Relaxed surfaces of Hf5B8PbSn (P-6m2)

Miller indices refer to the conventional cell with roughly a = 3.2 Å, c = 43.9 Å. A slab's termination, or an adsorbate's site, needn't be the most stable one. Unless it was free, the lattice is the bulk crystal's, which may come from another functional.

A (0001) slab (16 B, 10 Hf, 2 Pb and 2 Sn atoms), relaxed in r2SCAN with the first 26 atoms held:
30
Lattice="3.1721 0 0 -1.5861 2.7472 0 0 0 55.7448" pbc="T T F"
Hf 0 0 13.272
B 1.586 0.916 14.94
B 0 1.831 14.95
Hf 0 0 16.679
B 1.586 0.916 18.41
B 0 1.831 18.413
Hf 0 0 20.145
B 1.586 0.916 21.877
B 0 1.831 21.878
Hf 0 0 23.607
B 1.586 0.916 25.347
B 0 1.831 25.343
Hf 0 0 27.021
Sn 0 1.831 29.454
Hf 0 0 31.887
B 1.586 0.916 33.56
B 0 1.831 33.565
Hf 0 0 35.3
B 1.586 0.916 37.03
B 0 1.831 37.029
Hf 0 0 38.762
B 1.586 0.916 40.497
B 0 1.831 40.495
Hf 0 0 42.228
B 1.586 0.916 43.967
B 0 1.831 43.958
Sn 0 1.831 7.576
Pb 0 1.831 10.687
Hf 0 0 45.626
Pb 0 1.831 48.339

A (10-17) slab (80 B, 50 Hf, 10 Pb and 10 Sn atoms), relaxed in r2SCAN with the first 52 atoms held:
150
Lattice="3.1721 0 0 1.5861 47.9337 0 0 0 27.5015" pbc="T T F"
B 3.172 4.236 11.47
B 3.172 31.81 11.55
B 1.586 44.348 12.043
Pb 1.586 12.437 12.063
Pb 3.172 19.333 12.084
B 3.172 23.986 12.122
Sn 1.586 39.852 12.073
Hf 3.172 42.448 12.21
B 1.586 3.87 12.31
Hf 1.586 22.09 12.292
B 1.586 31.442 12.389
Hf 3.172 1.914 12.452
Hf 3.172 29.488 12.533
B 3.172 47.893 12.596
Hf 1.586 9.312 12.693
B 1.586 27.534 12.677
Hf 1.586 36.888 12.775
B 3.172 7.408 12.859
B 3.172 34.984 12.94
Sn 1.586 15.334 13.331
B 1.586 47.527 13.435
B 3.172 27.164 13.514
Hf 3.172 45.575 13.58
B 1.586 7.049 13.702
Hf 1.586 25.211 13.659
B 1.586 43.617 13.722
Hf 3.172 5.089 13.843
B 3.172 23.26 13.804
B 1.586 34.62 13.781
Hf 3.172 32.659 13.922
B 1.586 3.134 13.986
B 1.586 30.708 14.067
Pb 3.172 11.335 14.579
Pb 1.586 18.231 14.6
B 1.586 22.884 14.639
Sn 3.172 38.75 14.59
B 3.172 43.246 14.56
Hf 1.586 41.346 14.727
B 3.172 2.768 14.826
Hf 3.172 20.988 14.808
B 3.172 30.34 14.905
Hf 1.586 0.812 14.969
Hf 1.586 28.386 15.049
B 1.586 46.791 15.112
Hf 3.172 8.21 15.21
B 3.172 26.432 15.193
Hf 3.172 35.786 15.291
B 1.586 6.306 15.376
B 1.586 33.882 15.457
Sn 3.172 14.232 15.848
B 1.586 26.062 16.031
B 3.172 46.425 15.952
Hf 1.586 11.187 7.515
Hf 3.172 31.57 7.615
Hf 1.586 38.859 7.708
B 1.586 29.811 7.783
B 1.586 1.926 7.866
B 3.172 9.588 7.969
B 3.172 37.191 8.029
Sn 1.586 17.944 8.166
B 3.172 1.733 8.321
B 3.172 29.353 8.446
Hf 3.172 47.631 8.602
B 1.586 9.171 8.683
Hf 1.586 27.418 8.681
B 1.586 36.757 8.737
Pb 3.172 13.548 8.79
B 1.586 45.838 8.836
Hf 3.172 7.224 8.867
B 3.172 25.591 8.89
B 1.586 32.883 9.041
Hf 3.172 34.851 8.951
B 1.586 5.418 9.085
Pb 1.586 20.776 9.119
Sn 3.172 41.052 9.065
B 1.586 25.115 9.529
B 3.172 45.394 9.482
Hf 1.586 43.568 9.735
B 3.172 4.994 9.781
Hf 3.172 23.287 9.791
Hf 1.586 3.039 9.926
B 3.172 32.514 9.866
B 3.172 1.031 10.072
Hf 1.586 30.592 10.072
Hf 3.172 10.444 10.187
B 3.172 28.619 10.168
B 1.586 8.489 10.35
Hf 3.172 38.012 10.273
B 1.586 36.087 10.433
Sn 3.172 16.468 10.485
B 1.586 0.67 10.91
B 1.586 28.25 10.998
Hf 1.586 46.665 11.116
B 3.172 8.135 11.18
Hf 3.172 26.324 11.197
B 3.172 44.704 11.222
B 1.586 24.374 11.301
B 3.172 35.711 11.255
Hf 1.586 6.191 11.389
Hf 1.586 33.751 11.404
Hf 3.172 24.103 16.113
Hf 1.586 44.475 16.101
B 3.172 5.935 16.216
B 3.172 42.526 16.249
Hf 1.586 3.97 16.299
B 1.586 22.163 16.324
B 3.172 33.536 16.296
Hf 1.586 31.559 16.385
B 3.172 2.041 16.502
B 3.172 29.621 16.59
B 1.586 42.131 17.07
B 3.172 21.788 17.152
Sn 1.586 37.609 17.242
Hf 3.172 40.245 17.207
B 1.586 1.671 17.331
Hf 1.586 19.866 17.287
B 1.586 29.252 17.424
Hf 1.586 47.632 17.429
Pb 1.586 10.131 17.476
Pb 3.172 17.025 17.501
Hf 3.172 27.249 17.579
B 3.172 45.706 17.639
B 1.586 25.291 17.721
Hf 1.586 6.995 17.775
B 3.172 5.145 17.948
Hf 1.586 34.641 17.877
B 3.172 32.795 18.01
B 3.172 24.859 18.415
Sn 1.586 13.235 18.478
B 1.586 45.338 18.464
B 1.586 4.678 18.603
Hf 1.586 23.05 18.645
Hf 3.172 43.36 18.56
B 1.586 32.351 18.667
Hf 3.172 2.869 18.82
B 3.172 21.103 18.846
B 1.586 41.45 18.811
Hf 3.172 30.571 18.902
B 1.586 0.931 19.047
B 1.586 28.541 19.179
B 1.586 20.623 19.524
B 3.172 40.964 19.481
B 3.172 28.348 19.641
B 3.172 0.477 19.714
Sn 3.172 36.565 19.825
Hf 1.586 39.256 19.786
Hf 3.172 46.652 19.89
Hf 3.172 18.996 19.961
Pb 3.172 8.601 20.09
Pb 1.586 16.167 20.376

A (10-18) slab (80 B, 50 Hf, 10 Pb and 10 Sn atoms), relaxed in r2SCAN with the first 86 atoms held:
150
Lattice="3.1721 0 0 0 49.1004 0 0 0 29.9935" pbc="T T F"
Hf 1.586 29.07 11.736
B 0 31.028 11.692
B 0 2.676 11.837
Hf 1.586 4.635 11.793
B 0 6.596 11.751
B 0 27.113 11.78
Pb 0 15.164 11.943
Pb 1.586 22.05 12.318
B 1.586 38.46 12.34
Hf 0 12.011 12.413
B 1.586 34.538 12.425
Hf 0 36.494 12.38
B 1.586 10.101 12.481
B 1.586 26.695 12.595
Hf 0 0.31 12.701
B 1.586 2.267 12.656
Hf 0 24.793 12.667
B 1.586 47.448 12.743
B 0 34.127 13.243
Hf 1.586 7.735 13.345
B 0 9.7 13.304
B 0 30.21 13.33
Hf 1.586 32.169 13.287
B 0 5.775 13.388
Sn 0 17.992 13.359
Sn 0 42.542 13.359
Hf 1.586 45.128 13.629
B 0 47.035 13.559
Hf 0 39.547 13.908
B 1.586 37.636 13.975
B 1.586 29.798 14.148
Hf 0 3.405 14.25
B 1.586 5.367 14.208
B 1.586 25.883 14.237
Hf 0 27.84 14.192
B 1.586 1.446 14.293
Pb 1.586 13.935 14.4
Pb 0 20.82 14.775
Hf 1.586 35.265 14.836
B 0 37.23 14.796
B 0 8.871 14.938
Hf 1.586 10.781 14.87
B 0 33.309 14.881
B 0 1.037 15.113
Hf 1.586 23.564 15.124
B 0 25.465 15.051
B 0 46.219 15.199
Hf 1.586 48.181 15.157
Hf 0 30.939 15.743
B 1.586 32.898 15.7
B 1.586 4.545 15.844
Hf 0 6.505 15.801
B 1.586 8.47 15.761
Sn 1.586 16.763 15.816
B 1.586 28.98 15.787
Sn 1.586 41.313 15.816
B 1.586 45.805 16.016
Hf 0 43.898 16.086
B 0 36.407 16.432
Hf 1.586 38.317 16.364
Hf 1.586 26.61 16.649
B 0 28.568 16.605
B 0 0.217 16.75
Hf 1.586 2.176 16.707
B 0 4.137 16.664
B 0 24.654 16.693
Pb 0 12.705 16.857
Pb 1.586 19.591 17.231
Hf 0 9.552 17.326
B 1.586 32.079 17.338
Hf 0 34.035 17.293
B 1.586 36.001 17.253
B 1.586 7.642 17.394
B 1.586 24.236 17.508
Hf 0 22.334 17.58
Hf 0 46.951 17.614
B 1.586 48.908 17.569
B 1.586 44.989 17.656
B 0 7.24 18.217
B 0 27.751 18.243
Hf 1.586 29.71 18.2
B 0 31.668 18.156
B 0 3.315 18.301
Hf 1.586 5.275 18.258
Sn 0 15.533 18.272
Sn 0 40.083 18.272
Hf 0 14.157 7.38
B 1.586 12.52 7.698
B 0 12.05 8.382
Hf 1.586 10.105 8.48
B 0 8.289 8.604
Pb 1.586 16.4 8.897
Hf 0 41.791 8.958
B 1.586 7.797 9.248
B 1.586 40.129 9.201
Hf 0 5.829 9.363
B 1.586 4.009 9.486
B 0 39.645 9.878
B 0 11.297 10.026
Hf 1.586 13.244 9.969
Hf 1.586 37.671 9.958
B 0 3.497 10.13
B 0 35.842 10.064
Hf 1.586 1.54 10.276
Sn 1.586 43.914 10.447
B 0 48.784 10.378
B 1.586 35.339 10.712
B 1.586 10.899 10.837
B 1.586 6.989 10.926
Hf 0 8.952 10.943
Sn 1.586 19.191 10.864
Hf 0 33.358 10.858
B 1.586 31.54 11.004
B 1.586 48.279 11.001
Hf 0 46.427 11.19
B 0 38.858 11.514
Hf 1.586 40.805 11.484
Hf 1.586 42.683 18.495
B 0 44.578 18.479
Hf 0 37.009 18.897
B 1.586 2.802 18.989
B 1.586 35.138 18.969
Hf 0 0.982 19.137
Hf 0 25.388 19.052
B 1.586 27.352 19.067
B 1.586 23.439 19.159
B 1.586 48.099 19.282
Pb 1.586 11.25 19.52
B 0 34.635 19.612
Hf 1.586 32.799 19.723
B 0 30.837 19.864
B 0 47.589 19.93
Hf 1.586 21.086 20.012
B 0 23.021 19.965
Hf 1.586 45.754 20.046
Pb 0 18.234 20.115
B 0 43.784 20.164
B 1.586 30.325 20.506
Hf 0 28.505 20.634
Sn 1.586 14.12 20.691
B 1.586 26.535 20.747
Sn 1.586 38.873 20.842
B 1.586 43.237 20.797
Hf 0 41.526 20.992
B 0 26.033 21.385
Hf 1.586 24.219 21.522
B 0 22.271 21.615
B 1.586 21.774 22.277
Hf 0 20.134 22.657
Pb 1.586 17.315 23.035

A (10-17) slab (80 B, 50 Hf, 10 Pb and 10 Sn atoms), relaxed in r2SCAN with the first 52 atoms held:
150
Lattice="3.1721 0 0 1.5861 47.9337 0 0 0 27.5028" pbc="T T F"
Hf 3.172 5.089 11.471
Hf 3.172 32.659 11.549
B 1.586 3.134 11.614
B 1.586 30.708 11.694
Pb 3.172 11.335 12.207
Pb 1.586 18.231 12.228
Sn 3.172 38.75 12.217
B 3.172 43.246 12.187
B 1.586 22.884 12.266
Hf 3.172 20.988 12.436
Hf 1.586 41.346 12.355
B 3.172 2.768 12.454
B 3.172 30.34 12.533
Hf 1.586 0.812 12.596
Hf 1.586 28.386 12.677
B 1.586 46.791 12.74
Hf 3.172 8.21 12.837
B 3.172 26.432 12.821
Hf 3.172 35.786 12.919
B 1.586 6.306 13.003
B 1.586 33.882 13.084
Sn 3.172 14.232 13.475
B 3.172 46.425 13.579
B 1.586 26.062 13.658
Hf 1.586 44.472 13.724
B 3.172 5.947 13.846
Hf 3.172 24.109 13.803
B 1.586 22.158 13.948
B 3.172 33.518 13.925
B 3.172 42.515 13.867
Hf 1.586 3.987 13.987
B 3.172 2.031 14.13
Hf 1.586 31.557 14.066
B 3.172 29.606 14.211
Pb 1.586 10.233 14.723
Pb 3.172 17.128 14.744
Sn 1.586 37.647 14.734
B 1.586 42.144 14.704
B 3.172 21.782 14.783
Hf 3.172 40.243 14.871
B 1.586 1.666 14.97
Hf 1.586 19.886 14.952
B 1.586 29.238 15.049
Hf 1.586 47.643 15.113
Hf 3.172 27.284 15.193
B 1.586 25.33 15.337
B 3.172 45.689 15.257
Hf 1.586 7.108 15.354
Hf 1.586 34.684 15.435
B 3.172 5.204 15.52
B 3.172 32.78 15.601
Sn 1.586 13.13 15.992
B 3.172 32.372 7.637
Hf 1.586 2.881 7.681
Hf 3.172 10.104 7.675
Hf 1.586 30.615 7.668
B 3.172 1.123 7.85
B 3.172 28.734 7.927
Hf 3.172 37.814 7.874
B 1.586 8.467 8.085
B 1.586 36.182 8.189
Sn 3.172 16.852 8.312
B 1.586 0.667 8.517
B 1.586 28.278 8.567
Hf 1.586 46.662 8.746
B 3.172 8.061 8.805
Hf 3.172 26.329 8.82
Pb 1.586 12.476 8.913
Hf 1.586 33.71 8.943
B 3.172 35.717 8.885
Hf 1.586 6.168 9.018
B 1.586 24.501 9.037
B 3.172 44.828 8.952
B 3.172 4.198 9.103
B 3.172 31.761 9.246
Pb 3.172 19.683 9.263
Sn 1.586 39.987 9.269
B 1.586 44.355 9.591
B 3.172 24.028 9.674
B 1.586 3.835 9.933
Hf 1.586 22.196 9.928
Hf 3.172 42.518 9.864
Hf 3.172 1.91 10.137
B 1.586 31.41 10.051
Hf 3.172 29.473 10.219
B 3.172 47.87 10.232
Hf 1.586 9.35 10.309
B 1.586 27.522 10.305
Hf 1.586 36.919 10.436
B 3.172 7.414 10.499
B 3.172 34.97 10.54
Sn 1.586 15.37 10.626
B 3.172 27.154 11.137
B 1.586 47.504 11.062
B 1.586 7.044 11.318
Hf 1.586 25.222 11.345
Hf 3.172 45.574 11.259
B 3.172 23.272 11.445
B 1.586 34.615 11.381
B 1.586 43.625 11.359
B 1.586 45.305 16.083
B 3.172 24.975 16.191
Hf 3.172 43.354 16.182
Hf 1.586 23.007 16.261
Hf 3.172 2.876 16.441
B 1.586 4.849 16.352
B 1.586 32.419 16.45
B 1.586 41.418 16.387
B 3.172 21.067 16.472
Hf 3.172 30.454 16.524
B 1.586 0.938 16.652
B 1.586 28.514 16.69
B 3.172 41.038 17.222
B 1.586 20.678 17.295
Hf 1.586 39.133 17.336
Hf 3.172 18.76 17.427
Sn 3.172 36.479 17.397
B 3.172 0.57 17.488
B 3.172 28.155 17.492
Pb 3.172 9.061 17.63
Pb 1.586 15.923 17.634
Hf 3.172 46.492 17.636
Hf 1.586 26.201 17.805
B 1.586 44.537 17.79
Hf 3.172 5.942 17.899
B 3.172 24.207 17.9
Hf 3.172 33.482 18.039
B 1.586 4.101 18.063
B 1.586 31.616 18.18
B 3.172 44.103 18.484
Sn 3.172 12.165 18.626
B 1.586 23.725 18.56
B 3.172 3.66 18.718
Hf 1.586 42.285 18.711
Hf 3.172 21.942 18.79
B 3.172 31.168 18.82
B 3.172 40.325 18.944
Hf 1.586 1.883 18.958
B 1.586 19.996 18.987
B 3.172 27.536 19.097
Hf 1.586 29.293 19.072
B 1.586 47.786 19.24
B 1.586 39.812 19.605
B 3.172 19.519 19.669
B 3.172 47.593 19.7
Hf 3.172 38.127 19.922
Sn 1.586 35.424 19.982
Hf 1.586 17.889 20.101
Pb 1.586 7.509 20.24
Pb 3.172 15.064 20.508

A (10-18) slab (80 B, 50 Hf, 10 Pb and 10 Sn atoms), relaxed in r2SCAN with the first 60 atoms held:
150
Lattice="3.1721 0 0 0 49.1004 0 0 0 27.3409" pbc="T T F"
B 0 7.24 11.525
Hf 1.586 29.71 11.508
B 0 31.668 11.464
B 0 3.315 11.609
Hf 1.586 5.275 11.566
Sn 0 15.533 11.58
B 0 27.751 11.551
Sn 0 40.083 11.58
B 0 44.575 11.781
Hf 1.586 42.669 11.85
Hf 0 37.088 12.129
B 1.586 35.177 12.197
B 1.586 2.907 12.429
Hf 0 25.381 12.413
B 1.586 27.339 12.369
Hf 0 0.946 12.471
B 1.586 23.424 12.458
B 1.586 48.087 12.514
Pb 1.586 11.475 12.621
Pb 0 18.361 12.996
B 0 34.771 13.017
Hf 1.586 8.322 13.091
B 0 30.849 13.102
Hf 1.586 32.805 13.057
B 0 6.412 13.159
Hf 1.586 21.104 13.345
B 0 23.006 13.273
B 0 47.678 13.334
B 0 43.759 13.42
Hf 1.586 45.721 13.378
B 1.586 30.439 13.921
Hf 0 4.046 14.022
B 1.586 6.011 13.982
Sn 1.586 14.303 14.037
B 1.586 26.521 14.008
Hf 0 28.48 13.965
Sn 1.586 38.854 14.037
B 1.586 2.086 14.065
B 1.586 43.346 14.237
Hf 0 41.439 14.307
Hf 1.586 35.858 14.585
B 0 33.948 14.653
B 0 26.109 14.826
B 0 1.678 14.885
B 0 22.195 14.914
Hf 1.586 24.151 14.87
Hf 1.586 48.817 14.928
B 0 46.858 14.971
Pb 0 10.246 15.078
Hf 0 7.092 15.547
Pb 1.586 17.131 15.452
Hf 0 31.576 15.514
B 1.586 33.542 15.474
B 1.586 5.182 15.615
B 1.586 29.62 15.559
B 1.586 21.776 15.729
Hf 0 19.875 15.801
Hf 0 44.492 15.835
B 1.586 46.449 15.79
B 1.586 42.53 15.877
Pb 1.586 13.382 6.778
Pb 0 21.121 7.524
Hf 0 27.808 7.617
B 1.586 26.028 7.685
B 1.586 1.185 7.886
Hf 1.586 10.485 7.955
Hf 1.586 35.243 8.161
B 0 37.055 8.204
B 0 0.972 8.333
B 0 25.543 8.308
B 0 33.367 8.33
B 0 8.852 8.365
Hf 1.586 23.693 8.452
Hf 1.586 48.026 8.509
B 0 46.222 8.651
Sn 1.586 41.314 8.866
B 1.586 8.403 9.05
B 1.586 32.901 8.974
Hf 0 6.445 9.139
Sn 1.586 16.822 9.133
B 1.586 29.005 9.113
Hf 0 30.968 9.103
B 1.586 4.616 9.252
B 1.586 45.741 9.266
Hf 1.586 38.258 9.439
Hf 0 43.893 9.444
Pb 0 12.738 9.687
B 0 36.335 9.784
B 0 4.155 9.935
B 0 28.582 9.915
B 0 0.184 10.049
Hf 1.586 2.196 9.998
B 0 24.69 10.01
Hf 1.586 26.66 10.016
Pb 1.586 19.745 10.144
Hf 0 9.592 10.624
B 1.586 35.982 10.582
B 1.586 7.632 10.696
B 1.586 32.081 10.658
Hf 0 34.02 10.657
Hf 0 22.359 10.832
B 1.586 24.263 10.812
B 1.586 48.881 10.866
B 1.586 44.966 10.975
Hf 0 46.937 10.972
Hf 1.586 2.804 16.432
B 0 4.756 16.415
Hf 1.586 27.264 16.367
B 0 29.229 16.385
B 0 0.867 16.525
B 0 25.315 16.481
Sn 0 37.561 16.67
Hf 1.586 40.193 16.729
B 0 42.091 16.685
Sn 0 12.996 16.819
B 1.586 32.734 17.076
Hf 0 34.636 17.05
B 1.586 0.455 17.335
Hf 0 22.895 17.339
B 1.586 24.91 17.297
Hf 0 47.576 17.329
B 1.586 20.951 17.388
B 1.586 45.639 17.437
B 0 32.326 17.861
Hf 1.586 5.731 17.977
Pb 1.586 8.67 18.024
B 0 28.415 18.037
Hf 1.586 30.375 18.037
B 0 20.455 18.073
B 0 3.916 18.172
Hf 1.586 43.242 18.235
B 0 45.229 18.241
Pb 0 15.939 18.335
Hf 1.586 18.746 18.278
B 0 41.308 18.389
B 1.586 27.92 18.677
B 1.586 3.409 18.779
Hf 0 26.173 18.841
Hf 0 1.565 18.886
B 1.586 24.114 19.006
B 1.586 40.793 19.037
B 1.586 48.724 19.013
Sn 1.586 11.477 19.113
Sn 1.586 36.293 19.341
Hf 0 39.068 19.262
B 0 23.892 19.449
B 0 31.591 19.431
Hf 1.586 33.227 19.486
Hf 1.586 46.467 19.732
B 0 48.235 19.652

A (10-16) slab (64 B, 40 Hf, 8 Pb and 8 Sn atoms), relaxed in r2SCAN with the first 62 atoms held:
120
Lattice="3.1721 0 0 0 46.8992 0 0 0 29.0771" pbc="T T F"
B 0 38.549 12.104
B 1.586 31.089 12.238
B 0 7.764 12.285
Hf 1.586 36.598 12.35
B 1.586 0.305 12.419
Hf 0 13.218 12.376
Hf 1.586 5.818 12.532
Hf 0 29.147 12.487
B 1.586 11.326 12.644
B 0 34.657 12.599
Sn 0 19.266 12.69
B 1.586 27.206 12.736
Sn 1.586 42.715 12.69
Hf 0 45.315 12.688
B 0 3.874 12.781
B 0 11.013 13.504
B 1.586 34.335 13.456
Hf 1.586 39.794 13.55
B 1.586 3.553 13.638
B 0 26.875 13.59
Hf 0 32.392 13.705
Hf 1.586 9.063 13.751
Pb 0 22.227 13.802
B 0 37.901 13.817
Hf 0 1.612 13.888
Hf 1.586 24.991 13.861
B 0 7.118 13.999
B 1.586 30.448 13.953
B 1.586 46.564 14.135
Pb 1.586 15.34 14.15
B 1.586 37.583 14.676
B 0 30.124 14.81
B 1.586 6.799 14.857
Hf 1.586 12.253 14.948
Hf 0 35.633 14.922
B 0 46.238 14.991
Hf 0 4.853 15.104
Hf 1.586 28.181 15.059
B 0 10.36 15.216
B 1.586 33.692 15.171
Sn 1.586 18.3 15.262
B 0 26.24 15.308
Sn 0 41.75 15.262
Hf 1.586 44.349 15.26
B 1.586 2.909 15.353
B 0 33.369 16.028
B 1.586 10.047 16.076
Hf 0 38.828 16.121
B 0 2.588 16.21
B 1.586 25.909 16.162
Hf 0 8.098 16.322
Hf 1.586 31.426 16.277
Pb 1.586 21.261 16.373
Hf 0 24.026 16.433
B 1.586 36.936 16.389
Hf 1.586 0.646 16.46
B 0 29.482 16.525
B 1.586 6.153 16.57
Pb 0 14.374 16.722
B 0 45.599 16.707
B 0 36.618 17.248
B 1.586 29.158 17.382
B 1.586 13.006 7.818
B 0 12.848 8.293
Hf 1.586 10.826 8.645
B 0 9.054 8.995
B 0 39.662 9.02
B 1.586 39.497 9.485
B 1.586 8.659 9.681
Hf 1.586 14.121 9.803
Hf 0 37.449 9.807
Hf 0 6.728 9.99
B 0 12.238 10.073
B 1.586 35.653 10.13
B 1.586 4.932 10.31
B 0 35.252 10.823
B 1.586 11.931 10.924
B 0 4.492 10.999
Hf 0 40.744 11.027
Pb 0 16.445 11.121
Hf 0 10.014 11.233
Hf 1.586 33.313 11.164
B 1.586 38.848 11.239
Hf 1.586 2.541 11.361
B 1.586 8.054 11.43
B 0 31.522 11.506
B 0 0.716 11.679
B 0 5.74 17.31
Hf 1.586 34.637 17.446
Hf 0 11.308 17.46
Hf 1.586 3.921 17.644
Hf 0 27.217 17.576
B 1.586 45.269 17.574
B 0 32.738 17.808
Hf 0 43.381 17.785
B 1.586 25.292 17.892
Sn 1.586 40.758 17.941
B 0 1.961 18.007
Sn 0 17.079 18.45
B 1.586 32.308 18.501
B 1.586 1.522 18.696
B 0 24.973 18.738
Hf 1.586 37.88 18.664
Hf 0 30.489 18.814
Hf 1.586 23.064 19.012
Hf 0 46.6 18.997
B 1.586 28.552 19.143
B 1.586 44.636 19.343
Pb 1.586 13.012 19.478
Pb 0 20.266 19.588
B 0 28.125 19.831
B 0 44.153 20.026
Hf 1.586 26.341 20.154
B 0 24.419 20.447
Hf 1.586 42.473 20.415
Sn 0 39.747 20.587
Sn 1.586 15.699 20.89
B 1.586 24.025 21.175
Hf 0 22.501 21.83
Pb 1.586 19.768 22.573

A (10-15) slab (64 B, 40 Hf, 8 Pb and 8 Sn atoms), relaxed in r2SCAN with the first 65 atoms held:
120
Lattice="3.1721 0 0 1.5861 46.0057 0 0 0 28.97" pbc="T T F"
Pb 1.586 14.38 11.716
B 1.586 32.76 11.709
B 1.586 2.583 11.864
Hf 1.586 27.252 11.905
B 3.172 6.163 12.024
Hf 3.172 0.659 12.221
B 3.172 25.328 12.263
Hf 3.172 37.942 12.371
B 3.172 32.486 12.583
B 3.172 44.735 12.577
Hf 1.586 11.343 12.685
Sn 1.586 17.398 12.66
B 1.586 36.067 12.744
B 1.586 5.892 12.899
Hf 1.586 30.56 12.94
B 3.172 9.468 13.058
B 1.586 25.046 13.134
Hf 3.172 3.963 13.255
B 3.172 28.633 13.297
B 1.586 44.457 13.449
Hf 3.172 23.18 13.51
B 1.586 2.036 13.611
Pb 1.586 20.416 13.604
B 3.172 35.798 13.619
Hf 3.172 42.586 13.824
B 1.586 9.204 13.935
Hf 1.586 33.864 13.973
Sn 1.586 39.991 13.971
B 1.586 28.358 14.17
Hf 3.172 7.271 14.289
Pb 3.172 13.56 14.338
B 3.172 31.94 14.331
B 3.172 1.763 14.485
Hf 3.172 26.432 14.527
B 1.586 5.343 14.646
Hf 3.172 45.844 14.843
B 1.586 24.508 14.884
Hf 1.586 37.122 14.993
B 1.586 31.666 15.205
B 1.586 43.914 15.199
Hf 3.172 10.522 15.307
Sn 3.172 16.578 15.282
B 3.172 35.247 15.366
B 3.172 5.072 15.52
Hf 3.172 29.74 15.562
B 1.586 8.648 15.68
B 3.172 24.225 15.756
Hf 1.586 3.142 15.876
B 1.586 27.813 15.918
Hf 1.586 22.36 16.131
B 3.172 43.637 16.071
B 3.172 1.215 16.233
Pb 3.172 19.596 16.226
B 1.586 34.978 16.241
Hf 1.586 41.766 16.445
B 3.172 8.383 16.556
Hf 3.172 33.044 16.595
Sn 3.172 39.171 16.593
B 3.172 27.537 16.792
Hf 1.586 6.45 16.911
Pb 1.586 12.739 16.96
B 1.586 31.12 16.953
B 1.586 0.943 17.107
Hf 1.586 25.612 17.149
B 3.172 4.523 17.268
B 1.586 37.477 7.818
B 3.172 10.936 8.177
B 3.172 37.347 8.306
B 1.586 10.793 8.651
Hf 1.586 35.353 8.778
Hf 3.172 8.78 9.098
B 3.172 33.6 9.221
B 1.586 7.017 9.535
Hf 1.586 38.687 9.745
B 1.586 33.248 9.928
Hf 3.172 12.132 10.112
B 3.172 36.831 10.115
B 3.172 6.655 10.237
B 1.586 45.416 10.285
B 1.586 10.255 10.447
Hf 3.172 31.342 10.351
Hf 1.586 4.734 10.673
B 1.586 29.569 10.768
B 3.172 45.248 10.769
B 1.586 36.577 10.991
Sn 3.172 40.87 10.994
B 3.172 2.956 11.099
Hf 1.586 43.354 11.244
B 3.172 9.985 11.311
Hf 3.172 34.678 11.408
B 3.172 29.158 11.473
Hf 1.586 8.089 11.72
Hf 1.586 45.005 17.412
B 3.172 23.706 17.529
Hf 3.172 36.348 17.569
B 3.172 30.752 17.715
B 3.172 43.11 17.824
Hf 1.586 9.708 17.87
B 1.586 4.146 18.028
Hf 1.586 28.96 18.147
B 1.586 23.429 18.392
Hf 3.172 2.346 18.456
Sn 1.586 15.595 18.518
B 3.172 27.041 18.605
B 1.586 42.837 18.693
Hf 3.172 21.54 18.767
B 1.586 0.422 18.904
Hf 3.172 40.962 19.017
B 1.586 26.653 19.325
Sn 1.586 38.325 19.351
Pb 1.586 18.783 19.494
B 3.172 0.048 19.611
Hf 3.172 24.881 19.74
Pb 3.172 11.557 19.771
Hf 3.172 44.301 19.964
B 1.586 22.972 20.132
B 3.172 22.615 20.878
Sn 3.172 14.333 21.017
Hf 1.586 21.127 21.612
Pb 3.172 18.44 22.502
